Relaxed structures: amorphous Si66N29H5 at 2.686 g/cm³

A learned potential made each cell by melting and quenching, and DFT then relaxed it at 0 K.

A cell of the glass, at a fixed density (H5N31Si70), relaxed in r2SCAN+rVV10:
106
Lattice="11.4138 0 0 0 11.4138 0 0 0 11.4138" pbc="T T T"
N 9.371 1.445 0.289
Si 3.738 3.984 0.311
Si 1.905 0.607 0.439
Si 6.183 3.007 0.365
N 11.389 3.475 0.373
N 1.739 6.513 0.402
Si 7.665 1.017 0.453
Si 4.75 0.532 0.753
Si 3.389 6.494 1.025
Si 7.65 6.52 1.017
N 10.697 10.327 1.147
N 2.097 10.468 1.12
Si 10.068 2.7 1.229
Si 1.54 3.369 1.191
Si 0.356 7.126 1.23
Si 6.357 8.489 1.424
Si 9.309 9.27 1.481
N 1.655 1.717 1.743
Si 7.324 4.392 1.912
Si 0.723 10.024 2.028
Si 3.605 10.324 2.005
Si 7.477 10.549 2.049
N 8.898 3.666 2.109
N 10.813 6.138 2.295
N 0.891 8.349 2.369
Si 9.334 7.077 2.499
N 1.56 4.414 2.573
N 10.606 2.041 2.737
Si 3.302 4.615 2.656
Si 4.429 8.161 2.665
Si 5.631 1.37 2.882
Si 0.702 1.386 3.141
Si 0.319 5.241 3.423
N 0.754 11.087 3.403
Si 9.62 3.167 3.604
Si 4.565 3.116 3.947
Si 4.528 6.167 3.857
Si 6.315 4.693 3.996
Si 1.276 7.971 4.012
Si 4.159 11.396 4.072
H 2.639 8.438 4.34
Si 8.207 10.892 4.277
N 10.757 4.212 4.383
N 1.074 6.328 4.514
Si 7.233 1.509 4.596
N 1.197 2.091 4.675
Si 8.637 7.274 4.725
N 8.616 2.586 4.842
Si 4.976 9.273 4.803
N 0.202 8.91 4.932
Si 0.439 10.593 5.024
Si 2.496 1.115 5.329
Si 7.246 9.106 5.288
Si 0.172 3.247 5.584
Si 7.566 5.521 5.799
Si 9.91 11.353 5.837
Si 10.466 8.045 5.901
N 1.752 11.116 6.005
Si 4.198 5.742 6.085
Si 1.193 6.029 6.226
Si 9.539 2.191 6.339
Si 4.524 3.361 6.34
H 3.043 1.888 6.487
Si 6.146 1.633 6.64
N 1.043 4.326 6.619
H 8.504 4.65 6.566
N 2.756 6.468 6.769
N 0.052 7.077 6.973
Si 5.091 8.656 7.063
Si 6.045 6.486 7.274
Si 9.96 9.681 7.431
Si 2.541 10.646 7.446
Si 4.956 11.033 7.415
Si 7.701 9.481 7.673
N 1.95 9.061 7.838
Si 3.122 7.785 7.872
Si 0.364 8.396 8.114
Si 7.942 2.157 8.186
H 11.119 0.313 8.308
Si 1.571 3.958 8.266
N 2.284 0.486 8.636
Si 3.803 3.461 8.594
N 0.59 2.686 8.953
N 4.997 0.277 9.059
Si 0.727 1.005 9.111
Si 5.454 5.098 9.12
Si 8.072 11.378 9.188
Si 3.63 1.245 9.434
N 3.051 6.997 9.409
Si 7.398 7.975 9.39
N 0.969 5.032 9.505
N 0.413 7.711 9.673
Si 7.337 3.937 9.797
H 9.89 3.953 9.786
Si 11.314 3.81 10.102
Si 1.574 6.516 10.09
N 9.396 10.72 10.141
Si 8.515 6.058 10.256
Si 5.991 11.074 10.328
Si 4.45 6.799 10.405
Si 5.64 8.779 10.646
Si 8.96 9.081 10.636
Si 10.48 7.442 10.698
N 0.537 0.579 10.775
N 3.393 1.083 11.139
Si 10.401 0.075 11.309

A cell of the glass, at a fixed density (H6N30Si69), relaxed in r2SCAN+rVV10:
105
Lattice="11.3485 0 0 0 11.3485 0 0 0 11.3485" pbc="T T T"
N 0.205 3.321 0.011
Si 7.679 1.219 0.09
Si 3.662 5.945 0.06
Si 4.979 10.239 0.055
Si 7.226 8.296 0.201
N 5.542 8.657 0.591
Si 2.103 9.349 0.964
Si 10.93 11.17 1.048
Si 3.687 3.904 1.161
Si 9.273 5.101 1.222
Si 4.43 7.583 1.466
N 1.051 10.474 1.735
Si 0.331 3.344 1.766
Si 5.943 3.84 1.878
Si 8.304 7.112 1.89
Si 5.15 0.075 2.069
Si 6.788 1.709 2.096
N 2.997 8.397 2.093
Si 6.51 5.908 2.74
Si 2.398 2.996 2.819
Si 11.025 5.329 2.842
Si 9.621 3.245 2.883
N 5.018 6.783 2.883
Si 10.321 7.771 2.943
Si 9.438 10.897 2.933
Si 3.314 0.875 3.238
Si 1.568 10.609 3.447
Si 8.382 1.501 3.674
Si 2.202 8.323 3.684
Si 5.713 9.762 3.65
Si 7.971 9.375 3.98
N 10.326 4.236 4.124
Si 6.534 4.079 4.301
Si 1.202 6.216 4.283
Si 4.936 7.723 4.372
Si 2.713 4.461 4.616
Si 10.961 10.79 4.654
H 1.387 2.046 4.973
Si 9.126 7.557 4.971
N 3.33 7.975 4.992
Si 4.655 1.223 5.12
Si 6.889 1.663 5.442
Si 7.941 5.611 5.396
N 10.531 0.881 5.571
Si 4.776 4.749 5.612
N 0.198 5.885 5.713
Si 4.826 10.405 5.728
Si 10.571 4.449 5.812
Si 7.662 10.744 5.843
Si 0.52 1.786 6.122
Si 5.979 6.626 6.183
N 3.129 10.299 6.264
N 3.67 1.726 6.454
N 9.066 4.848 6.522
Si 2.748 8.643 6.52
Si 10.945 9.287 6.484
N 9.702 8.067 6.586
Si 3.247 3.379 6.672
N 1.045 8.354 6.721
Si 9.42 0.325 6.814
N 11.15 3.162 6.876
H 2.268 6.132 7.081
Si 0.857 6.627 7.101
Si 2.942 0.377 7.226
N 1.311 0.796 7.322
Si 6.282 9.864 7.428
Si 7.225 2.222 7.7
N 10.433 10.513 7.69
N 8.894 1.684 7.767
N 7.163 3.902 8.22
Si 8.626 4.814 8.165
Si 5.801 7.777 8.209
Si 10.25 2.603 8.327
Si 9.277 7.881 8.268
Si 0.273 0.085 8.487
Si 3.56 7.763 8.566
H 8.317 8.908 8.632
N 3.608 0.025 8.792
N 6.074 1.451 8.752
N 8.513 6.405 8.753
Si 2.686 3.794 8.864
H 1.236 4.101 9.034
Si 5.345 11.231 9.009
Si 4.103 5.532 9.136
N 9.729 3.948 9.195
N 11.07 1.481 9.334
Si 0.182 6.427 9.342
N 10.639 7.979 9.339
H 8.237 10.529 9.437
Si 6.139 4.494 9.528
N 1.059 10.398 9.568
Si 7.109 6.675 9.792
Si 2.539 11.094 10.108
Si 5.812 2.238 10.315
Si 11.337 9.2 10.306
Si 2.069 7.23 10.362
Si 10.56 4.581 10.588
Si 3.429 2.471 10.674
N 2.145 1.28 10.822
Si 0.431 1.657 10.902
Si 8.444 10.329 10.895
H 8.83 2.114 11.083
N 10.17 10.112 11.191
N 1.131 8.369 11.301
N 3.262 10.075 11.251

A cell of the glass, at a fixed density (H5N31Si70), relaxed in r2SCAN+rVV10:
106
Lattice="11.4138 0 0 0 11.4138 0 0 0 11.4138" pbc="T T T"
Si 10.229 1.535 0.024
H 7.471 5.62 0.008
Si 6.526 0.003 0.096
Si 10.238 4.61 0.137
N 4.911 5.179 0.128
N 6.948 9.717 0.079
Si 6.186 6.353 0.155
Si 8.451 3.029 0.435
Si 3.674 10.636 0.617
Si 11.265 10.835 1.031
N 2.302 5.593 1.176
Si 0.989 8.677 1.31
Si 3.856 4.869 1.482
Si 9.726 7.03 1.493
Si 1.942 2.611 1.616
N 0.048 7.201 1.643
N 6.245 7.293 1.6
N 3.643 3.155 1.714
Si 7.059 8.858 1.664
Si 1.9 0.315 1.752
Si 7.094 1.606 1.752
N 8.774 8.554 1.904
Si 1.002 5.911 2.343
Si 4.873 9.817 2.448
Si 9.66 10 2.374
Si 4.917 2.221 2.522
N 4.012 8.334 2.843
Si 0.257 3.632 2.94
N 4.52 5.508 2.94
Si 5.169 7.076 2.966
Si 8.576 0.435 3.198
Si 2.321 8.305 3.217
Si 10.557 1.668 3.591
N 1.694 6.711 3.722
Si 4.541 0.284 3.763
Si 9.377 5.933 3.753
H 8.046 5.25 3.893
N 5.217 3.108 4.012
Si 2.238 0.569 4.056
Si 10.811 9.533 4.311
Si 4.375 4.509 4.359
N 5.82 7.324 4.548
H 7.688 2.487 4.594
Si 1.692 2.901 4.68
Si 6.988 8.577 4.697
N 2.73 4.345 4.82
Si 1.618 9.846 4.798
N 8.274 11.212 4.807
N 5.721 0.744 4.991
Si 9.255 7.907 5.016
Si 6.303 2.374 5.107
Si 2.001 5.905 5.217
Si 10.108 2.637 5.702
Si 10.363 5.042 5.733
Si 6.87 11.169 5.729
N 5.062 5.133 5.817
Si 9.696 10.841 5.811
Si 4.855 6.792 5.91
N 3.138 7.072 5.933
N 6.337 9.58 5.961
H 3.677 0.713 6.105
N 0.632 5.477 6.246
Si 2.501 8.597 6.562
Si 0.717 2.307 6.721
N 6.387 3.012 6.708
Si 9.81 8.8 7.081
N 3.776 9.671 7.149
N 7.36 0.384 7.244
Si 5.141 4.09 7.166
Si 5.396 9.12 7.344
Si 3.534 0.001 7.383
Si 9.019 1.065 7.39
H 3.885 3.331 7.376
N 5.465 7.435 7.365
Si 8.904 5.202 7.632
Si 7.818 3.155 7.712
Si 0.916 4.383 7.669
Si 0.608 8.253 7.824
Si 1.417 0.572 8.053
N 7.896 6.456 8.274
N 4.742 0.673 8.455
Si 6.346 0.053 8.557
N 5.517 4.958 8.638
Si 6.217 6.512 8.597
N 6.053 9.802 8.777
Si 8.642 7.943 8.877
Si 10.565 4.759 9.167
Si 0.808 10.099 9.212
Si 2.485 4.143 9.384
Si 2.887 7.373 9.462
Si 0.267 6.765 9.609
Si 9.179 0.483 9.653
Si 2.085 1.881 9.805
N 7.272 0.68 9.956
Si 4.326 1.37 10.004
Si 7.135 2.555 9.96
Si 4.702 4.286 10.036
Si 6.843 8.861 9.977
N 5.999 7.332 10.137
N 5.403 2.724 10.182
Si 10.307 10.059 10.472
Si 9.957 7.764 10.683
Si 2.33 9.161 10.815
Si 2.017 5.831 10.884
N 4.826 0.233 11.208
Si 0.621 2.985 11.183

A cell of the glass, at a fixed density (H5N31Si70), relaxed in r2SCAN+rVV10:
106
Lattice="11.4138 0 0 0 11.4138 0 0 0 11.4138" pbc="T T T"
N 0.155 8.014 0.064
N 2.299 9.825 0.058
Si 6.771 4.042 0.168
Si 0.549 9.71 0.181
Si 0.748 4.442 0.274
Si 3.495 6.636 0.303
Si 0.857 2.087 0.483
Si 1.208 6.788 0.777
Si 3.028 1.409 1.104
Si 7.493 2.023 1.149
H 5.92 4.598 1.272
Si 6.725 7.847 1.306
Si 9.613 2.995 1.382
N 10.85 1.707 1.488
Si 5.428 9.71 1.646
Si 3.156 9.887 1.579
Si 10.189 0.086 1.755
N 0.019 10.22 1.756
Si 3.318 3.406 2.107
Si 4.912 6.624 2.115
N 3.083 0.085 2.192
H 9.693 7.571 2.153
Si 0.246 5.487 2.395
H 5.929 10.629 2.709
N 2.375 8.943 2.816
Si 8.446 7.912 2.893
Si 9.513 4.752 3.007
Si 0.818 9.624 3.223
Si 7.123 1.588 3.389
Si 4.84 4.636 3.355
Si 1.504 3.973 3.572
Si 3.55 7.826 3.575
N 8.779 9.415 3.743
Si 8.886 11.187 3.703
Si 2.758 0.328 3.858
N 1.2 11.065 4.066
H 2.71 1.771 4.192
Si 6.809 3.814 4.434
Si 7.829 6.096 4.373
N 0.052 8.616 4.483
N 2.457 6.912 4.554
H 11.24 1.702 4.67
Si 10.849 3.989 4.824
Si 2.974 5.246 4.768
N 4.669 8.398 4.82
Si 5.437 0.72 4.901
N 4.001 11.11 4.873
Si 9.892 9.135 5.064
Si 0.169 0.373 5.166
N 10.011 10.957 5.299
Si 5.978 7.35 5.47
Si 1.397 7.915 5.458
Si 3.949 9.623 5.805
Si 5.478 2.781 6.093
Si 7.091 11.04 6.079
N 2.272 9.269 6.179
Si 8.987 6.519 6.417
N 9.09 8.324 6.369
Si 11.125 5.588 6.532
N 0.919 0.38 6.689
Si 9.13 0.44 6.685
Si 9.992 2.643 6.671
Si 3.833 4.29 6.68
N 0.835 6.946 6.726
Si 7.41 8.825 6.716
Si 5.407 5.935 7.344
N 4.831 9.827 7.253
Si 1.476 10.311 7.359
Si 5.382 0.185 7.562
Si 0.547 1.781 7.708
N 0.132 9.359 7.938
Si 2.531 2.891 7.999
Si 6.36 2.293 8.213
Si 7.618 5.532 8.207
Si 0.762 7.774 8.243
N 9.474 11.308 8.322
Si 8.489 3.245 8.391
N 4.644 7.088 8.428
N 6.988 8.692 8.434
Si 5.253 8.714 8.497
Si 3.442 0.835 8.667
N 2.435 10.805 8.711
Si 11.304 5.005 8.826
Si 10.378 10.006 9.035
N 11.147 6.735 9.112
N 2.231 8.112 9.119
Si 3.267 6.745 9.41
Si 2.111 4.6 9.468
Si 9.319 1.291 9.551
N 9.447 8.752 9.827
Si 2.886 9.568 9.848
N 4.636 9.456 9.943
Si 0.168 1.052 9.955
Si 7.747 8.877 9.971
Si 5.241 3.271 10.061
N 11.298 10.715 10.344
Si 10.328 7.38 10.451
Si 7.708 6.015 10.552
Si 4.487 1.202 10.722
N 7.297 10.401 10.66
Si 10.036 4.409 10.81
N 9.377 6.051 11.035
N 7.126 7.602 11.013
Si 5.579 10.576 10.951
Si 3.484 4.341 11.329
Si 8.354 0.212 11.388

A cell of the glass, at a fixed density (H5N29Si67), relaxed in r2SCAN+rVV10:
101
Lattice="11.2334 0 0 0 11.2334 0 0 0 11.2334" pbc="T T T"
N 3.265 6.663 0.002
Si 10.029 5.943 0.247
Si 11.073 9.138 0.159
Si 10.344 3.58 0.255
N 7.87 1.315 0.369
H 0.954 5.487 0.409
N 0.649 2.768 0.544
Si 4.922 10.017 0.522
N 3.071 3.99 0.621
Si 7.037 2.81 0.685
Si 4.84 7.085 0.678
Si 8.836 9.331 0.686
N 3.216 10.209 0.697
N 6.234 5.981 0.806
N 5.373 2.431 0.866
Si 2.331 5.495 0.906
Si 0.354 1.237 1.443
Si 8.322 0.199 1.61
N 0.859 9.006 1.622
Si 4.167 3.282 1.694
Si 9.19 7.398 1.921
N 7.52 3.82 2.02
Si 2.168 10.085 2.059
N 5.453 9.843 2.177
Si 6.414 5.113 2.345
N 4.441 7.264 2.343
N 1.542 0.442 2.437
H 3.368 2.292 2.443
Si 9.221 3.574 2.373
N 4.819 4.554 2.593
N 2.21 5.67 2.638
Si 9.757 1.376 2.893
Si 0.006 8.12 2.859
Si 6.618 10.829 2.979
Si 3.83 5.837 3.147
Si 4.552 8.747 3.174
N 3.008 9.486 3.479
N 6.741 5.996 3.78
Si 0.996 6.232 3.789
Si 10.078 5.075 4.014
Si 8.314 6.746 4.005
Si 1.718 0.979 4.095
Si 5.659 1.41 4.052
H 3.136 3.746 4.166
Si 8.059 9.321 4.268
Si 3.529 2.353 4.463
N 5.342 8.324 4.634
Si 10.383 9.265 4.681
N 4.034 5.959 4.833
Si 9.782 0.227 4.913
Si 5.622 6.628 4.986
Si 2.729 10.349 5.012
Si 7.124 2.762 5.251
Si 0.082 2.004 5.507
H 6.286 3.973 5.465
Si 9.396 3.463 5.559
Si 2.484 5.945 5.699
Si 4.772 0.224 5.891
N 7.433 9.291 5.998
Si 5.64 9.371 5.969
Si 1.517 3.827 6.185
Si 8.029 7.486 6.385
N 6.439 6.6 6.517
Si 8.158 10.907 6.552
Si 3.13 2.177 6.797
Si 10.756 8.462 6.89
Si 1.571 9.685 6.949
Si 6.593 1.351 7.029
Si 1.229 0.808 7.196
Si 8.912 4.41 7.686
Si 3.376 6.537 7.821
Si 6.13 5.58 7.894
Si 4.664 8.541 7.872
N 7.185 4.233 7.965
N 4.453 5.127 7.998
Si 10.619 6.262 7.981
Si 9.628 10.153 8.139
Si 0.807 4.231 8.354
Si 3.769 3.587 8.485
Si 10.782 0.881 8.785
Si 2.845 9.509 8.909
Si 6.704 2.802 9.025
Si 10.114 3.107 9.186
N 2.203 3.805 9.346
N 4.977 2.746 9.379
N 6.552 6.466 9.365
Si 6.193 8.19 9.545
Si 8.035 9.66 9.744
Si 2.404 7.31 9.822
Si 0.043 7.26 10.01
Si 7.103 0.585 10.202
N 7.235 3.768 10.499
Si 7.049 5.448 10.644
Si 2.484 11.088 10.595
N 5.444 0.08 10.708
Si 4.709 1.663 10.689
H 8.608 5.937 10.687
Si 0.228 0.002 10.763
N 3.011 1.498 10.762
Si 2.129 2.976 10.875
N 5.369 8.481 11.063

A cell of the glass, at a fixed density (H5N31Si70), relaxed in r2SCAN+rVV10:
106
Lattice="11.4138 0 0 0 11.4138 0 0 0 11.4138" pbc="T T T"
N 1.353 3.226 0.011
N 5.398 1.423 0.175
Si 9.356 7.586 0.203
Si 1.936 8.408 0.244
Si 11.337 9.617 0.156
Si 5.787 11.157 0.152
Si 4.116 5.171 0.362
Si 7.016 4.511 0.724
Si 1.138 6.337 0.778
Si 2.117 4.286 1.178
N 5.292 8.327 1.419
Si 9.199 1.539 1.545
N 6.833 6.031 1.601
Si 1.716 0.148 1.659
Si 5.242 6.641 1.897
N 5.644 11.091 1.909
Si 5.534 1.454 1.954
Si 8.265 6.957 2.121
Si 7.389 2.856 2.31
Si 2.342 9.426 2.316
Si 10.144 3.567 2.488
Si 11.032 10.382 2.515
Si 5.23 9.594 2.639
Si 0.151 6.237 2.863
Si 8.832 11.09 3.039
Si 2.083 1.858 3.124
Si 0.97 3.89 3.194
Si 0.537 8.441 3.444
Si 7.956 8.918 3.435
N 3.688 9.53 3.405
Si 4.193 2.692 3.478
Si 9.398 5.567 3.628
N 4.861 6.482 3.569
N 6.266 8.995 3.87
Si 7.543 4.195 4.275
Si 0.171 0.348 4.409
Si 10.174 2.179 4.424
Si 4.52 4.937 4.357
N 1.817 0.912 4.595
Si 5.57 7.628 4.702
N 4.432 1.9 5.045
Si 8.208 0.968 5.051
N 6.066 4.559 5.128
Si 3.387 9.447 5.13
H 8.303 3.556 5.391
Si 9.212 8.878 5.432
H 6.703 7.052 5.453
Si 0.422 3.508 5.566
Si 1.258 8.738 5.589
Si 3.085 0.979 5.727
Si 10.556 5.432 5.761
N 4.333 8.148 5.777
Si 5.999 1.663 5.874
Si 11.014 10.238 6.026
N 3.846 10.866 5.98
Si 2.832 5.072 6.093
Si 1.075 6.612 6.46
Si 6.212 3.912 6.794
N 9.334 5.616 7.014
Si 5.221 11.147 7.016
Si 7.694 9.508 7.141
Si 9.469 7.343 7.214
Si 8.492 0.307 7.348
N 2.428 1.544 7.257
N 5.98 9.629 7.318
Si 0.785 2.126 7.413
Si 4.786 8.348 7.42
Si 4.519 5.337 7.806
Si 10.752 0.137 7.906
Si 8.225 4.604 7.896
N 5.469 6.873 7.957
N 8.071 8.019 7.991
H 5.759 2.065 8.377
N 4.546 0.186 8.53
N 3.528 8.892 8.534
N 9.039 3.21 8.628
Si 0.039 7.761 8.575
Si 3.189 1.206 8.758
N 0.694 3.162 8.814
Si 6.904 7.116 8.878
Si 7.921 1.903 8.976
N 6.287 2.484 9.141
N 7.653 5.616 9.204
Si 2.304 7.86 9.311
Si 10.304 9.772 9.485
Si 3.75 10.36 9.45
Si 10.498 3.387 9.586
N 3.541 2.622 9.675
Si 3.106 5.623 9.657
N 2.37 11.403 9.712
Si 2.049 3.588 9.858
N 10.208 4.944 10.226
N 6.675 8.213 10.196
Si 5.153 2.7 10.443
H 9.806 0.14 10.525
Si 11.053 6.43 10.481
Si 8.103 9.227 10.468
H 4.333 7.437 10.615
Si 8.593 5.472 10.663
N 4.695 10.063 10.839
Si 1.097 0.131 10.893
Si 8.491 0.73 10.894
N 7.408 10.76 11.034
Si 5.245 8.46 11.112
N 5.479 4.152 11.333
Si 11.355 2.126 11.387
